Relaxed point defects in Pb5Zr2Ti3O15 (Pmm2)

Each is one defect in a periodic cell, named by the atoms that it adds and removes. Nearby atoms may have rearranged, and its site needn't be the most stable one. Unless it was free, the lattice is the bulk crystal's, which may come from another functional.

Pb in place of one Ti atom (O75Pb26Ti14Zr10, charge -2), loosely relaxed in r2SCAN:
125
Lattice="7.9721 0 -4.3555 3.986 0 8.711 3.986 -19.749 0" pbc="T T T"
O 11.972 -17.76 -2.874
O 9.926 -15.654 -2.939
O 9.923 -11.726 -2.906
O 9.948 -7.932 -2.885
O 7.973 -6.036 -2.857
O 7.981 -2.198 -2.875
O 7.974 -9.811 -2.84
O 6.005 -0.041 -2.708
Ti 9.967 -13.686 -2.575
Ti 9.994 -9.84 -2.47
Ti 5.967 -6.037 -2.491
Ti 9.973 -6.037 -2.452
Zr 5.997 -2.073 -2.459
Zr 9.974 -17.69 -2.441
O 10.143 -13.736 -0.808
O 5.993 -9.651 -0.772
O 6.155 -13.693 -0.705
O 10.03 -9.873 -0.702
O 5.978 -6.076 -0.726
O 9.98 -6.021 -0.687
O 5.999 -17.992 -0.539
O 10.006 -17.772 -0.469
O 9.967 -2.259 -0.505
O 6.054 -2.126 -0.487
O 2.025 -2.022 -0.485
Pb 4.011 -11.688 -0.155
Pb 7.828 -19.623 -0.086
Pb 4.031 -15.58 -0.122
Pb 7.933 -15.501 -0.067
Pb 7.992 -11.757 -0.106
Pb 4.002 -7.899 -0.104
Pb 7.954 -7.899 -0.083
Pb 7.983 -4.059 -0.067
Pb 11.783 -19.724 -0.015
Pb 11.925 -15.544 0.047
Pb 11.879 -11.761 0.041
Pb 3.996 -4.104 -0.048
O 5.995 -11.48 1.144
O 3.787 -13.683 1.184
O 6.011 -15.766 1.296
O 8.212 -13.677 1.336
O 5.988 -7.906 1.449
O 1.992 -4.179 1.428
O 9.95 -0.061 1.439
O 7.965 -17.777 1.478
O 11.938 -17.787 1.538
O 10.006 -11.749 1.515
O 11.962 -9.851 1.533
O 3.967 -9.796 1.499
O 8.011 -9.794 1.52
O 10.003 -7.95 1.478
O 7.98 -6.057 1.549
O 3.992 -6.036 1.52
O 5.992 -4.172 1.477
O 9.973 -4.165 1.533
O 3.984 -2.199 1.483
O 7.964 -2.139 1.486
O 9.984 -15.623 1.629
O 2.016 -0.029 1.65
O 6.003 -0.034 1.573
O 11.882 -13.712 1.66
Zr 13.93 -17.762 1.93
Zr 9.938 -17.684 1.941
Ti 5.968 -9.79 1.886
Ti 9.917 -9.848 1.928
Ti 5.983 -6.02 1.93
Ti 9.951 -6.037 1.927
Zr 1.993 -2.079 1.887
Zr 5.959 -2.077 1.896
Zr 9.959 -2.067 1.89
Zr 5.982 -17.691 1.964
O 13.99 -15.72 2.003
Ti 9.98 -13.707 2.035
Pb 5.964 -13.594 2.144
O 5.983 -9.935 3.655
O 9.888 -9.877 3.695
O 5.983 -6.017 3.693
O 9.961 -6.034 3.688
O 9.882 -13.691 3.813
O 13.695 -13.684 3.767
O 13.961 -18.014 3.905
O 9.898 -17.799 3.903
O 6.007 -17.463 3.928
O 5.946 -2.135 3.863
O 9.938 -2.01 3.861
Pb 12.112 -15.457 4.172
Pb 12.084 -19.737 4.323
Pb 12.004 -11.768 4.267
Pb 3.947 -7.94 4.305
Pb 7.946 -7.931 4.274
Pb 11.996 -7.908 4.268
Pb 3.942 -4.075 4.298
Pb 7.952 -4.103 4.314
Pb 11.955 -4.117 4.306
Pb 4.08 -0.021 4.342
Pb 7.841 -15.649 4.449
O 5.945 -14.112 4.421
Pb 8.018 -11.702 4.398
O 9.949 -7.923 5.728
O 11.936 -13.697 5.839
O 5.973 -7.952 5.793
O 9.955 -4.163 5.814
O 3.986 -2.112 5.836
O 7.98 -2.132 5.849
O 11.979 -17.851 5.874
O 7.965 -17.817 5.894
O 5.97 -11.76 5.938
O 9.936 -11.746 5.874
O 7.952 -9.847 5.853
O 3.987 -6.053 5.893
O 7.962 -6.047 5.862
O 5.983 -4.162 5.881
O 5.942 -0.058 5.861
O 9.932 -15.629 6.01
O 7.982 -13.688 6.141
Zr 9.995 -17.692 6.187
Ti 10.015 -9.803 6.2
Ti 6.025 -13.676 6.278
Ti 9.999 -13.706 6.253
Ti 5.957 -9.836 6.259
Ti 5.956 -6.039 6.25
Zr 5.987 -2.079 6.259
O 5.97 -9.8 8.023
O 5.972 -6.078 8.017
Pb 8.005 -19.635 8.636

Pb in place of one Ti atom (O75Pb26Ti14Zr10, charge -1, atomic moments summing to 0.9 μB), loosely relaxed in r2SCAN:
125
Lattice="7.9721 0 -4.3555 3.986 0 8.711 3.986 -19.749 0" pbc="T T T"
O 11.966 -17.698 -2.891
O 9.906 -15.637 -2.91
O 9.937 -11.743 -2.893
O 9.945 -7.94 -2.874
O 7.978 -2.175 -2.884
O 7.966 -9.839 -2.829
O 7.967 -6.031 -2.842
O 6.039 -0.025 -2.741
Ti 9.942 -13.686 -2.523
Ti 9.982 -9.848 -2.455
Ti 5.966 -6.039 -2.463
Zr 5.994 -2.077 -2.459
Zr 9.97 -17.687 -2.44
Ti 9.97 -6.039 -2.447
O 10.032 -13.717 -0.76
O 6.092 -13.675 -0.694
O 10 -9.866 -0.689
O 5.987 -9.749 -0.725
O 5.972 -6.058 -0.7
O 9.972 -6.017 -0.682
O 6.015 -17.948 -0.525
O 9.987 -17.753 -0.475
O 9.962 -2.246 -0.501
O 6.057 -2.096 -0.489
O 2.031 -2.016 -0.486
Pb 7.813 -19.657 -0.078
Pb 3.985 -15.622 -0.087
Pb 8.026 -15.559 -0.063
Pb 3.973 -11.704 -0.119
Pb 8.007 -11.744 -0.098
Pb 3.99 -7.911 -0.079
Pb 7.968 -7.913 -0.065
Pb 7.99 -4.07 -0.054
Pb 12.01 -15.602 0.038
Pb 11.922 -11.757 0.03
Pb 3.992 -4.116 -0.039
Pb 7.81 -0.015 -0.022
O 6.001 -15.734 1.304
O 3.822 -13.711 1.298
O 5.981 -11.573 1.263
O 8.161 -13.683 1.386
O 1.995 -4.175 1.44
O 9.968 -0.04 1.449
O 7.967 -17.75 1.473
O 11.947 -17.748 1.508
O 10.006 -11.76 1.502
O 11.963 -9.856 1.53
O 3.966 -9.814 1.518
O 7.998 -9.816 1.535
O 9.995 -7.951 1.478
O 5.982 -7.921 1.463
O 3.988 -6.04 1.53
O 5.989 -4.165 1.492
O 9.97 -4.162 1.545
O 3.985 -2.164 1.483
O 7.969 -2.112 1.483
O 9.975 -15.616 1.573
O 11.922 -13.707 1.614
O 7.979 -6.06 1.553
O 2.006 -0.025 1.642
O 6.017 -0.026 1.575
O 13.94 -15.669 1.787
Zr 13.939 -17.754 1.908
Zr 5.98 -17.701 1.938
Zr 9.947 -17.689 1.925
Ti 9.93 -9.856 1.925
Ti 5.971 -9.8 1.905
Ti 5.985 -6.024 1.93
Ti 9.953 -6.041 1.933
Zr 1.99 -2.083 1.89
Zr 5.962 -2.075 1.899
Zr 9.964 -2.062 1.888
Ti 10.001 -13.704 1.983
Pb 5.979 -13.653 2.051
O 13.798 -13.692 3.728
O 5.975 -9.901 3.669
O 9.93 -9.867 3.688
O 5.994 -6.022 3.694
O 9.961 -6.05 3.695
O 9.927 -13.703 3.755
O 13.981 -17.934 3.88
O 9.913 -17.774 3.889
O 6.002 -17.488 3.896
O 5.955 -2.106 3.866
O 9.954 -1.978 3.857
O 5.98 -13.974 4.207
Pb 12.005 -15.509 4.268
Pb 11.971 -11.745 4.288
Pb 3.96 -7.943 4.314
Pb 7.96 -7.94 4.294
Pb 11.971 -7.923 4.293
Pb 3.942 -4.086 4.308
Pb 7.942 -4.127 4.321
Pb 11.955 -4.132 4.316
Pb 4.086 -0.007 4.327
Pb 8.061 -0.016 4.316
Pb 7.884 -15.633 4.4
Pb 7.994 -11.748 4.396
O 11.977 -17.815 5.84
O 11.939 -13.689 5.837
O 9.945 -11.761 5.847
O 5.978 -7.955 5.814
O 9.953 -7.942 5.788
O 9.944 -4.157 5.827
O 3.989 -2.108 5.831
O 7.981 -2.074 5.837
O 7.971 -17.744 5.868
O 9.988 -15.619 5.947
O 5.971 -11.766 5.911
O 7.957 -9.865 5.874
O 7.968 -6.052 5.872
O 3.992 -6.045 5.903
O 6.003 -4.156 5.883
O 5.937 -0.038 5.86
O 7.979 -13.703 6.055
Zr 9.988 -17.695 6.212
Ti 9.99 -9.83 6.238
Ti 5.992 -13.696 6.286
Ti 9.977 -13.701 6.271
Ti 5.965 -9.846 6.269
Ti 5.959 -6.042 6.263
Zr 5.985 -2.076 6.259
O 5.972 -9.823 8.033
O 5.976 -6.068 8.028
Pb 7.942 -19.673 8.647
